Relaxed structures: In0.375Al0.4375Ga0.1875As/In0.375Ga0.625As on InP(001)

Each layer is strained to the substrate's lattice, and an alloy is one quasirandom cell.

A superlattice of the two layers (Al10As48Ga20In18), relaxed in r2SCAN:
96
Lattice="8.3226 0 0 0 8.3226 0 0 0 34.4927" pbc="T T T"
Al 4.169 8.281 0.746
In 4.169 4.211 0.817
In 8.313 4.211 0.775
In 8.314 8.271 0.771
As 2.193 8.281 2.218
As 6.129 8.281 2.253
As 2.069 4.176 2.357
As 6.251 4.178 2.391
Ga 2.11 2.033 3.605
Ga 6.208 2.035 3.649
Al 2.109 6.267 3.653
Al 6.21 6.267 3.701
As 0.022 1.968 4.945
As 0.023 6.351 4.965
As 4.133 2.072 5.051
As 4.133 6.237 5.075
Al 0.043 0.001 6.415
In 0.053 4.154 6.421
Al 4.123 4.152 6.427
Al 4.126 8.321 6.419
As 6.246 0.003 7.668
As 6.139 4.158 7.789
As 2.086 8.318 7.852
As 2.199 4.158 7.971
Ga 2.118 2.038 9.291
In 6.21 2.038 9.29
Al 2.114 6.276 9.3
In 6.207 6.284 9.294
As 0.1 2.076 10.684
As 0.1 6.245 10.696
As 4.064 1.956 10.799
As 4.057 6.374 10.812
In 4.124 4.155 12.223
In 0.037 0.009 12.272
Al 4.119 0.013 12.303
In 0.042 4.151 12.262
As 6.151 0.015 13.728
As 2.169 0.013 13.813
As 6.224 4.151 13.774
As 2.104 4.152 13.859
Ga 6.209 2.081 15.144
Al 2.106 6.247 15.142
Al 6.212 6.247 15.085
Ga 2.108 2.08 15.199
As 8.307 6.186 16.395
As 8.307 2.147 16.496
As 4.174 6.248 16.493
As 4.172 2.073 16.594
Ga 4.169 4.206 17.897
Ga 8.313 4.212 17.862
Ga 4.169 8.273 17.929
In 8.311 8.286 17.965
As 2.075 4.253 19.239
As 6.246 4.253 19.256
As 2.196 8.223 19.383
As 6.122 8.222 19.403
In 2.119 2.121 20.776
In 6.202 2.121 20.789
Ga 2.115 6.193 20.771
Ga 6.206 6.192 20.784
As 0.002 6.232 22.099
As 4.157 6.126 22.219
As 0.003 2.073 22.272
As 4.157 2.188 22.392
In 0.001 4.198 23.758
Ga 4.158 4.197 23.77
In 0.001 8.271 23.763
In 4.159 8.28 23.766
As 2.183 4.179 25.232
As 6.138 4.179 25.23
As 6.242 8.317 25.349
As 2.078 8.317 25.352
Ga 2.114 2.126 26.65
Ga 6.207 2.126 26.649
Ga 2.113 6.209 26.638
Ga 6.207 6.209 26.637
As -0.001 6.13 27.923
As -0.001 2.21 27.975
As 4.16 6.239 28.028
As 4.16 2.09 28.081
Ga 0.001 4.206 29.436
Ga 4.159 4.2 29.427
In 0.001 8.303 29.377
Ga 4.159 8.289 29.418
As 2.095 4.254 30.807
As 6.226 4.254 30.8
As 2.169 8.238 30.845
As 6.152 8.237 30.838
In 2.121 2.089 32.303
In 6.201 2.089 32.292
Ga 2.116 6.243 32.279
Ga 6.206 6.243 32.269
As 8.317 6.242 33.595
As 4.167 6.312 33.714
As 8.317 2.083 33.789
As 4.167 2.006 33.91
